Relaxed crystal structures

Ba3ZrRuO7 (I4mm), relaxed in r2SCAN:
{"group": "I4mm", "cell": {"a": 4.121, "c": 21.565}, "sites": [["Ba", "2a", 0, 0, 0], ["Ba", "2a", 0, 0, 0.177], ["Ba", "2a", 0, 0, 0.3693], ["Zr", "2a", 0, 0, 0.7776], ["Ru", "2a", 0, 0, 0.5848], ["O", "2a", 0, 0, 0.4926], ["O", "2a", 0, 0, 0.678], ["O", "2a", 0, 0, 0.8751], ["O", "4b", 0, 0.5, 0.0857], ["O", "4b", 0, 0.5, 0.2769]]}

SrRuOsO6 (P312), relaxed in r2SCAN:
{"group": "P312", "cell": {"a": 5.25, "c": 5.23}, "sites": [["Sr", "1a", 0, 0, 0], ["Ru", "1d", "1/3", "2/3", 0.5], ["Os", "1f", "2/3", "1/3", 0.5], ["O", "6l", 0.3797, 0.0026, 0.3001]]}
